Relaxed point defects in InGaO2 (R-3m)

Each is one defect in a periodic cell, named by the atoms that it adds and removes. Nearby atoms may have rearranged, and its site needn't be the most stable one. Unless it was free, the lattice is the bulk crystal's, which may come from another functional.

One O vacancy (Ga18In18O35), relaxed in r2SCAN:
71
Lattice="2.9884 -6.9015 6.5314 -7.4711 0.8627 6.5314 -10.4596 -0.8627 -6.5314" pbc="T T T"
In -10.459 -0.861 -5.934
O -7.46 -0.879 -4.277
Ga -12.038 -1.776 -3.228
Ga -8.879 -1.776 -3.225
O -10.46 -2.524 -2.347
O -7.441 -2.606 -2.243
In -8.947 -5.205 -0.038
In -5.988 -5.199 -0.03
In -13.455 -2.588 0.012
In -10.452 -2.604 0.002
In -7.465 -2.597 0.025
In -4.487 -2.595 -0.008
In -11.957 -0.006 0.002
In -8.966 -0.001 0.016
In -2.967 -0.004 -0.034
O -11.955 -5.18 2.242
O -2.992 -5.187 2.245
O -10.466 -2.584 2.247
O -11.951 0.002 2.249
O -8.974 0.002 2.249
O -5.981 -0.001 2.248
O -2.994 -0.017 2.249
O -8.959 -5.156 2.252
O -5.986 -5.162 2.256
O -16.419 -2.587 2.254
O -13.443 -2.586 2.251
O -7.475 -2.576 2.261
O -4.479 -2.59 2.252
O -1.512 -2.594 2.256
Ga -10.462 -6.036 3.226
Ga -4.485 -6.046 3.238
Ga 0.001 -3.455 3.233
Ga -4.504 -0.861 3.246
Ga -1.493 -6.037 3.259
Ga -7.473 -5.942 3.304
Ga -14.927 -3.471 3.25
Ga -11.949 -3.458 3.255
Ga -3.004 -3.475 3.26
Ga -8.974 -3.425 3.256
Ga -5.974 -3.429 3.257
Ga -13.423 -0.865 3.264
Ga -10.46 -0.857 3.254
Ga -7.477 -0.829 3.296
O -8.909 -6.934 4.18
O -6.035 -6.937 4.188
O -11.932 -6.904 4.254
O -2.999 -6.902 4.264
O -13.438 -4.313 4.26
O -10.451 -4.325 4.26
O -7.472 -4.282 4.289
O -4.494 -4.331 4.264
O -1.492 -4.305 4.264
O 1.488 -4.294 4.257
O -11.945 -1.728 4.266
O -8.975 -1.721 4.265
O -5.975 -1.724 4.264
O -3.016 -1.744 4.286
In -11.974 -6.9 6.494
In -2.984 -6.898 6.526
In -10.454 -4.302 6.514
In -4.491 -4.3 6.53
In -1.496 -4.32 6.524
In -8.955 -1.697 6.503
In -5.989 -1.691 6.502
In -7.47 -4.299 6.551
O -7.468 -4.315 8.784
O -4.482 -4.315 8.78
Ga -5.955 -5.186 9.827
Ga -3.007 -5.192 9.82
O -7.48 -6.035 10.794
O -4.483 -6.034 10.826
